Relaxed structures: I41/amd Sn(100) on P21/m ZrTe3(001)

5 cells of Sn(100) on 4 of ZrTe3(001), with [010] along [100]; the film is strained by +1.4% and −0.2% in the plane and −0.8% along its normal. The learned potential PET-MAD placed the film on the substrate, for up to three pairs of terminations. DFT then relaxed up to 6 Å on each side of the interface, with the rest of the substrate held and the rest of the film rigid, and the same atoms of each slab alone.

The interface (Sn40Te48Zr16), relaxed in r2SCAN+rVV10:
104
Lattice="0 5.9159 0 -15.8866 0 0 0 0 43.2" pbc="T T F"
Te -14.89 0.997 7.415
Te -10.919 0.997 7.415
Te -6.947 0.997 7.415
Te -2.975 0.997 7.415
Te -14.895 3.787 7.465
Te -10.923 3.787 7.465
Te -6.951 3.787 7.465
Te -2.98 3.787 7.465
Zr -12.907 2.375 9.132
Zr -8.935 2.375 9.132
Zr -4.963 2.375 9.132
Zr -0.992 2.375 9.132
Te -12.907 5.337 10.277
Te -8.936 5.337 10.277
Te -4.964 5.337 10.277
Te -0.992 5.337 10.277
Te -14.894 2.366 11.335
Te -10.922 2.366 11.335
Te -6.95 2.366 11.335
Te -2.979 2.366 11.335
Zr -14.894 5.329 12.472
Zr -10.922 5.329 12.472
Zr -6.95 5.329 12.472
Zr -2.979 5.329 12.472
Te -12.908 3.914 14.138
Te -8.936 3.914 14.138
Te -4.965 3.914 14.138
Te -0.993 3.914 14.138
Te -12.908 0.789 14.211
Te -8.936 0.789 14.211
Te -4.965 0.789 14.211
Te -0.993 0.789 14.211
Te -14.894 2.373 17.513
Te -10.922 2.373 17.513
Te -6.95 2.373 17.513
Te -2.979 2.373 17.513
Te -14.894 5.163 17.586
Te -10.922 5.163 17.586
Te -6.95 5.163 17.586
Te -2.979 5.163 17.586
Zr -12.908 3.748 19.252
Zr -8.936 3.748 19.252
Zr -4.965 3.748 19.252
Zr -0.993 3.748 19.252
Te -12.908 0.792 20.401
Te -8.943 0.793 20.394
Te -4.964 0.792 20.389
Te -0.986 0.791 20.395
Te -14.894 3.746 21.444
Te -10.922 3.746 21.444
Te -6.951 3.746 21.43
Te -2.979 3.746 21.431
Zr -14.893 0.792 22.589
Zr -10.923 0.79 22.589
Zr -6.952 0.789 22.581
Zr -2.977 0.792 22.581
Te -4.967 2.248 24.224
Te -1.006 2.241 24.248
Te -4.962 5.247 24.222
Te -8.923 5.254 24.246
Te -12.903 2.231 24.275
Te -8.922 2.242 24.25
Te -12.911 5.264 24.272
Te -1.006 5.254 24.25
Sn -8.137 2.27 27.447
Sn -4.975 2.271 27.43
Sn -4.981 5.233 27.428
Sn -1.82 5.237 27.449
Sn -14.529 2.276 27.512
Sn -11.326 2.272 27.497
Sn -1.818 2.275 27.464
Sn -14.513 5.237 27.497
Sn -11.315 5.233 27.51
Sn -8.137 5.231 27.463
Sn -12.89 2.271 30.167
Sn -9.694 2.271 30.167
Sn -6.529 2.269 30.185
Sn -3.372 2.27 30.189
Sn -0.205 2.271 30.183
Sn -12.95 5.232 30.168
Sn -9.751 5.232 30.182
Sn -6.583 5.232 30.189
Sn -3.428 5.233 30.184
Sn -0.261 5.232 30.164
Sn -14.656 2.265 33.087
Sn -11.478 2.265 33.087
Sn -8.301 2.265 33.087
Sn -5.124 2.265 33.087
Sn -1.946 2.265 33.087
Sn -14.362 5.224 33.089
Sn -11.185 5.224 33.089
Sn -8.008 5.224 33.089
Sn -4.83 5.224 33.089
Sn -1.653 5.224 33.089
Sn -12.932 2.276 35.809
Sn -9.754 2.276 35.809
Sn -6.577 2.276 35.809
Sn -3.4 2.276 35.809
Sn -0.222 2.276 35.809
Sn -12.911 5.233 35.805
Sn -9.734 5.233 35.805
Sn -6.557 5.233 35.805
Sn -3.379 5.233 35.805
Sn -0.202 5.233 35.805

The strained slab of I41/amd Sn(100) alone (Sn40), relaxed in r2SCAN+rVV10:
40
Lattice="0 5.9159 0 -15.8866 0 0 0 0 21.6" pbc="T T F"
Sn -14.5 2.277 6.65
Sn -11.32 2.275 6.646
Sn -8.144 2.268 6.646
Sn -4.994 5.223 6.646
Sn -1.819 5.23 6.647
Sn -4.967 2.265 6.654
Sn -1.787 2.272 6.653
Sn -14.525 5.235 6.65
Sn -11.35 5.233 6.654
Sn -8.172 5.226 6.655
Sn -12.872 2.274 9.302
Sn -9.695 2.269 9.301
Sn -6.522 2.264 9.305
Sn -3.341 2.266 9.307
Sn -0.163 2.272 9.306
Sn -12.971 5.232 9.306
Sn -9.794 5.227 9.307
Sn -6.613 5.221 9.304
Sn -3.439 5.224 9.301
Sn -0.263 5.229 9.302
Sn -14.654 2.264 12.263
Sn -11.476 2.264 12.263
Sn -8.299 2.264 12.263
Sn -5.122 2.264 12.263
Sn -1.945 2.264 12.263
Sn -14.361 5.223 12.264
Sn -11.183 5.223 12.264
Sn -8.006 5.223 12.264
Sn -4.829 5.223 12.264
Sn -1.651 5.223 12.264
Sn -12.93 2.274 14.984
Sn -9.752 2.274 14.984
Sn -6.575 2.274 14.984
Sn -3.398 2.274 14.984
Sn -0.22 2.274 14.984
Sn -12.91 5.232 14.98
Sn -9.732 5.232 14.98
Sn -6.555 5.232 14.98
Sn -3.378 5.232 14.98
Sn -0.2 5.232 14.98
